Relaxed structures from a DFT study of one Mo atom on free-standing monolayer 1T-ZrS2 with two S vacancies, one in each face and as close as they can be

They can include metastable forms and reference structures, such as a clean host or a free molecule. Learned potentials proposed many of the starting structures, and made any amorphous part.

A slab (MoS30Zr16), relaxed in r2SCAN+rVV10:
47
Lattice="14.7135 0 0 -7.3568 12.7423 0 0 0 17" pbc="T T F"
S 0.88 2.593 6.93
S 11.894 2.623 6.861
S 4.666 2.696 6.877
S -0.93 5.834 6.905
S 10.085 5.825 6.893
S -2.771 9.023 6.904
S 8.218 8.992 6.861
S -4.673 12.212 6.93
S 8.265 2.646 6.963
S 6.423 5.839 6.962
S 2.784 5.871 6.951
S 0.943 9.041 6.98
S -0.882 12.222 6.951
S 4.591 9.143 7.081
S 2.855 12.151 7.081
Zr 2.919 1.688 8.183
Zr 13.706 1.725 8.335
Zr 0.914 4.794 8.337
Zr 11.916 4.815 8.348
Zr 10.127 7.913 8.348
Zr 8.349 11.01 8.334
Zr -2.748 11.139 8.335
Zr 10.122 1.607 8.378
Zr 8.276 4.78 8.41
Zr 2.745 7.95 8.434
Zr -0.934 7.958 8.35
Zr 6.45 7.967 8.378
Zr 0.898 11.15 8.434
Zr 6.495 1.584 8.455
Zr 4.617 4.838 8.452
Zr 4.509 11.101 8.734
S 4.515 0.547 9.768
S 2.73 3.64 9.768
S -0.899 3.665 9.823
S 10.127 3.737 9.833
S -2.76 6.903 9.818
S 0.887 6.871 9.822
S 8.298 6.906 9.833
S -4.633 10.134 9.822
S -0.964 10.078 9.822
S 8.262 0.533 9.888
S 6.442 3.722 9.865
S 4.592 6.892 9.888
S 11.921 0.685 9.973
S 6.553 9.988 9.97
S 2.696 10.054 10.037
Mo 6.609 12.315 10.139

A slab (MoS30Zr16, net moment 2 μB), relaxed in r2SCAN+rVV10:
47
Lattice="14.7135 0 0 -7.3568 12.7423 0 0 0 17" pbc="T T F"
S -4.38 12.286 6.683
S 8.316 8.827 6.956
S -2.703 8.984 7.099
S 4.726 2.711 7.17
S 10.103 5.739 7.225
S -0.963 5.791 7.244
S 2.765 5.846 7.204
S 6.443 5.844 7.247
S -0.852 12.277 7.207
S 0.71 2.585 7.261
S 0.932 9.064 7.269
S 4.543 9.165 7.333
S 8.305 2.609 7.395
S 12.003 2.549 7.466
S 2.82 12.225 7.46
Zr -6.01 11.074 8.165
Zr 2.733 1.485 8.339
Zr -4.589 8.001 8.539
Zr -2.853 11.168 8.534
Zr 0.969 4.801 8.636
Zr -0.967 7.979 8.609
Zr 6.513 8.043 8.575
Zr 4.604 4.754 8.711
Zr 8.238 4.801 8.737
Zr 11.89 4.861 8.71
Zr 2.736 7.896 8.693
Zr 0.738 11.154 8.716
Zr 6.316 1.579 8.75
Zr 10.025 1.609 8.943
Zr -0.938 1.813 8.982
Zr 4.315 11.034 9.013
S 6.701 10.481 9.695
S 2.723 3.6 9.986
S -4.613 10.016 10.032
S 4.388 0.534 10.079
S -2.769 6.929 10.112
S 0.894 6.868 10.091
S 4.653 6.951 10.071
S 8.257 6.986 10.077
S -1.035 10.069 10.102
S 6.397 3.733 10.188
S 10.097 3.783 10.238
S 8.188 0.492 10.252
S 12.061 0.489 10.261
S -0.876 3.801 10.278
S 2.62 9.985 10.317
Mo -5.148 12.333 10.291

A slab (MoS30Zr16), relaxed in r2SCAN+rVV10:
47
Lattice="14.7135 0 0 -7.3568 12.7423 0 0 0 17" pbc="T T F"
S 0.939 2.664 6.939
S 11.893 2.66 6.928
S -0.905 5.848 6.947
S -2.747 9.038 6.947
S 8.248 8.974 6.928
S -4.582 12.227 6.939
S 4.64 2.681 7.007
S 10.111 5.84 6.956
S 2.824 5.883 7.021
S 0.977 9.062 7.026
S -0.852 12.25 7.021
S 8.291 2.639 7.057
S 6.429 5.864 7.057
S 4.614 9.157 7.124
S 2.879 12.163 7.124
Zr 2.849 1.647 8.318
Zr -0.94 1.701 8.331
Zr -6.356 11.082 8.332
Zr 0.929 4.793 8.387
Zr 8.285 4.786 8.445
Zr 11.94 4.795 8.389
Zr 10.121 7.946 8.389
Zr -0.907 7.974 8.367
Zr -2.743 11.154 8.387
Zr 6.503 1.607 8.52
Zr 10.193 1.589 8.51
Zr 4.641 4.832 8.52
Zr 2.781 7.953 8.475
Zr 6.471 8.037 8.51
Zr 0.919 11.178 8.475
Zr 4.531 11.113 8.779
S 4.528 0.529 9.847
S -0.882 3.695 9.833
S 2.72 3.66 9.847
S -2.74 6.915 9.829
S -4.599 10.135 9.833
S 6.467 3.736 9.937
S 10.154 3.773 9.889
S 0.905 6.897 9.854
S 8.342 6.911 9.889
S -0.934 10.081 9.854
S 8.28 0.523 9.954
S 12.004 0.673 9.983
S 4.59 6.913 9.954
S 6.583 10.063 9.983
S 2.72 10.068 10.068
Mo 6.822 12.436 10.072

A slab (MoS30Zr16), relaxed in r2SCAN+rVV10:
47
Lattice="14.7135 0 0 -7.3568 12.7423 0 0 0 17" pbc="T T F"
S -4.198 12.21 6.543
S 0.917 2.016 6.576
S 11.703 2.796 6.635
S 4.645 2.664 6.839
S 8.103 2.81 6.811
S -0.937 5.897 6.808
S 2.744 5.868 6.871
S 9.932 6.041 6.923
S 0.953 9.093 6.928
S 6.354 5.96 7.021
S -2.861 9.033 6.953
S -0.863 12.244 6.97
S 4.66 9.081 7.123
S 3.054 12.24 7.287
Mo -6.433 12.348 7.364
S 8.16 9.648 7.477
Zr -1.088 2.015 7.878
Zr 9.827 1.829 8.129
Zr 2.852 1.457 8.167
Zr 11.84 4.973 8.214
Zr 0.893 4.977 8.33
Zr -0.945 8.062 8.283
Zr 6.366 1.638 8.418
Zr 4.507 4.73 8.374
Zr 8.184 4.911 8.423
Zr 2.684 7.899 8.427
Zr -2.822 11.21 8.357
Zr 0.904 11.185 8.424
Zr -4.582 8.035 8.521
Zr 6.334 7.88 8.663
Zr 4.486 10.804 8.798
S 6.323 12.61 8.977
S 2.588 3.571 9.623
S -0.985 3.683 9.604
Zr 8.195 10.886 9.591
S 10.129 3.712 9.713
S 4.557 0.55 9.829
S 8.314 0.654 9.779
S 6.377 3.748 9.849
S -2.729 6.909 9.818
S 0.799 6.884 9.84
S -0.892 10.093 9.79
S 4.471 6.777 9.938
S 8.294 6.908 9.972
S 2.585 9.994 10.059
S -4.278 10.058 10.187
S 6.12 9.727 10.457

A slab (MoS30Zr16), relaxed in r2SCAN+rVV10:
47
Lattice="14.7135 0 0 -7.3568 12.7423 0 0 0 17" pbc="T T F"
S 4.664 8.928 6.667
S 2.704 12.322 6.669
S 0.881 9.006 6.763
S 4.547 2.626 7.036
S 8.179 2.719 6.99
S 11.957 2.805 7.032
S 2.711 5.681 6.992
S 6.443 5.726 6.988
S -0.845 5.784 7.021
S 10.014 5.782 6.967
S 8.407 8.955 7.031
S -2.773 9.123 7.023
S -1.085 12.253 6.994
S 0.564 2.179 7.679
S -5.194 12.143 7.688
Zr 4.511 11.103 7.916
Zr 10.053 1.641 8.192
Zr 6.446 7.888 8.188
Zr 2.735 7.958 8.155
Zr 0.899 11.136 8.156
Zr -0.923 7.965 8.357
Zr 6.486 1.589 8.532
Zr 2.93 1.695 8.543
Zr 4.618 4.826 8.53
Zr -2.801 5.044 8.485
Zr -4.391 7.796 8.486
Mo 6.943 12.502 8.536
Zr 8.365 4.831 8.595
Zr 0.882 4.854 8.622
Zr -2.716 11.082 8.627
Zr 13.267 2.269 9.059
Zr 8.597 10.351 9.064
S 2.813 10.121 9.539
S 12.022 0.281 9.668
S 8.379 0.48 9.75
S 4.604 7.02 9.747
S 6.251 10.272 9.667
S 1.043 7.043 9.819
S -0.737 10.125 9.82
S 10.198 3.604 9.885
S 6.434 3.718 9.946
S 8.218 7.035 9.884
S 4.609 0.563 10.002
S 2.79 3.714 10.001
S -2.559 7.018 10.024
S -0.903 4.249 10.329
S -4.128 9.835 10.333

A slab (MoS30Zr16, net moment 2 μB), relaxed in r2SCAN+rVV10:
47
Lattice="14.7135 0 0 -7.3568 12.7423 0 0 0 17" pbc="T T F"
S -4.681 12.292 6.615
S 4.573 2.728 6.792
S -2.794 9.024 6.759
S 8.229 9.032 6.79
S -0.935 12.269 6.758
S 8.321 2.696 6.889
S 10.119 5.806 6.892
S 6.364 5.903 6.858
S 0.851 9.081 6.856
S 2.573 5.85 6.987
S 4.507 9.204 6.983
S -0.901 5.768 7.055
S 2.841 12.253 7.052
S 12.231 2.51 7.279
Zr 6.359 1.636 8.22
Zr 10.066 8.043 8.239
Zr 2.941 1.455 8.266
Zr 4.53 4.843 8.3
Zr 8.185 4.856 8.34
Zr 2.679 8.025 8.333
Zr 6.383 8.036 8.296
Zr -1.046 8.107 8.273
Zr -6.183 11.081 8.266
Zr -2.844 11.193 8.261
Zr 0.729 11.208 8.263
Zr 9.932 1.633 8.453
Zr 11.842 4.938 8.454
Zr 0.857 5.146 8.713
Zr 4.259 11.044 8.708
Zr 13.39 1.842 9.269
S 0.807 0.609 9.481
S 2.634 3.618 9.627
S 6.479 10.281 9.614
S 6.365 3.768 9.73
S 8.205 6.961 9.738
S 4.697 0.599 9.783
S 8.157 0.553 9.799
S 10.017 3.788 9.833
S 4.559 6.949 9.76
S -2.818 7.007 9.81
S -4.592 9.974 9.817
S -1.008 10.15 9.753
S 0.826 7.157 9.965
S 2.501 10.068 9.959
S 11.66 0.479 10.212
S -1.006 4.017 10.217
Mo -4.64 12.246 10.385

A slab (MoS30Zr16, net moment 2 μB), relaxed in r2SCAN+rVV10:
47
Lattice="14.7135 0 0 -7.3568 12.7423 0 0 0 17" pbc="T T F"
S -0.908 5.801 6.67
S 2.784 5.83 6.677
S 10.155 5.847 6.719
S 6.496 5.886 6.715
S 0.972 9.023 6.693
S 4.522 2.584 6.815
S 8.308 2.616 6.753
S 12.086 2.575 6.829
S 4.696 9.14 6.84
S -0.952 12.117 6.834
S 2.911 12.173 6.822
S 0.934 2.533 6.878
S -2.755 9.13 6.85
S 8.309 9.187 6.897
Zr 0.921 4.839 8.123
Zr 4.698 4.838 8.103
Zr -0.83 7.889 8.116
Zr 2.812 7.942 8.116
Zr 6.509 1.557 8.181
Zr 10.197 1.563 8.223
Zr 8.318 4.755 8.181
Zr 11.952 4.763 8.189
Zr -4.526 7.888 8.224
Zr 1.029 11.128 8.165
Zr 6.468 7.963 8.267
Zr -0.903 1.722 8.513
Zr 2.774 1.875 8.464
Zr -2.432 10.966 8.531
Zr 4.523 11.075 8.492
Zr 8.281 10.875 8.698
S 4.572 0.474 9.602
S 8.269 0.496 9.645
S 6.457 3.71 9.591
S 10.134 3.745 9.637
S 4.586 6.843 9.627
S -2.666 6.875 9.623
S 0.983 6.893 9.588
S 1.071 0.497 9.732
S 2.789 3.877 9.741
S 8.342 6.838 9.654
S 11.821 0.623 9.838
S -0.874 3.82 9.765
S -0.698 9.942 9.788
S -4.461 10.004 9.844
S 2.738 9.993 9.764
S 6.409 9.872 9.97
Mo 6.412 12.208 10.33

A slab (MoS30Zr16), relaxed in r2SCAN+rVV10:
47
Lattice="14.7135 0 0 -7.3568 12.7423 0 0 0 17" pbc="T T F"
Mo 0.932 0.55 6.662
S -4.4 12.121 7.017
S 4.676 2.628 7.229
S 11.826 2.665 7.232
S 0.894 2.812 7.163
S 6.44 5.572 7.21
S 8.271 8.866 7.166
S 6.398 12.059 7.297
S 2.594 12.263 7.256
S 8.241 2.594 7.408
S -0.966 5.832 7.37
S 2.783 5.823 7.36
S 10.092 5.751 7.375
S -2.745 8.928 7.359
S 0.905 9.001 7.409
S 4.654 9.019 7.408
S -0.877 12.184 7.365
Zr -6.191 11.003 8.312
Zr 2.846 1.605 8.504
Zr 13.651 1.646 8.486
Zr 6.427 7.585 8.467
Zr 4.327 11.277 8.539
Zr -2.78 11.125 8.731
Zr 0.889 4.682 8.771
Zr 4.538 4.67 8.842
Zr 11.956 4.758 8.824
Zr -0.922 7.908 8.83
Zr 2.74 7.885 8.819
Zr 10.145 7.853 8.781
Zr 6.42 1.532 8.868
Zr 10.043 1.619 8.882
Zr 8.291 4.658 8.877
Zr 0.803 11.096 8.903
S 12.042 0.454 10.123
S 8.18 6.939 10.148
S -4.749 10.124 10.112
S 4.451 0.493 10.157
S -0.921 3.562 10.179
S 2.715 3.551 10.179
S 4.696 6.872 10.167
S 2.846 10.114 10.189
S 8.258 0.5 10.33
S 6.408 3.659 10.293
S 10.13 3.685 10.338
S 0.933 6.847 10.252
S -2.797 6.862 10.294
S -0.998 10.053 10.291

A slab (S30Zr16), relaxed in r2SCAN+rVV10:
46
Lattice="14.7135 0 0 -7.3568 12.7423 0 0 0 17" pbc="T T F"
S 0.957 2.873 6.715
S 4.69 2.675 6.803
S 11.936 2.675 6.803
S -0.949 5.926 6.853
S 2.861 5.926 6.853
S 8.313 2.631 6.99
S 6.553 5.883 7.006
S 10.074 5.883 7.006
S 0.956 9.023 6.951
S -0.98 12.106 7.069
S 2.893 12.106 7.069
S -2.816 9.117 7.155
S 4.728 9.116 7.155
S 8.313 9.173 7.32
S 0.956 0.101 8.237
Zr -0.921 1.925 8.184
Zr 2.833 1.924 8.184
Zr 0.956 4.907 8.23
Zr 6.474 1.581 8.403
Zr 10.152 1.581 8.403
Zr -2.775 4.838 8.366
Zr 4.687 4.838 8.366
Zr -0.862 7.907 8.387
Zr 2.774 7.907 8.387
Zr 0.956 11.147 8.393
Zr 8.313 4.748 8.497
Zr 6.439 7.823 8.627
Zr 10.187 7.823 8.627
Zr -2.497 10.976 8.769
Zr 4.408 10.975 8.768
Zr 8.313 10.633 9.222
S 4.358 0.548 9.656
S 12.268 0.547 9.654
S -0.815 3.742 9.755
S 2.728 3.742 9.755
S 0.956 6.889 9.834
S 8.313 0.54 9.873
S 6.42 3.665 9.862
S 10.206 3.665 9.863
S -2.62 6.815 9.952
S 4.532 6.815 9.952
S -0.742 9.996 10.041
S 2.654 9.995 10.041
S 8.313 6.778 10.059
S -4.359 9.941 10.285
S 6.272 9.94 10.284
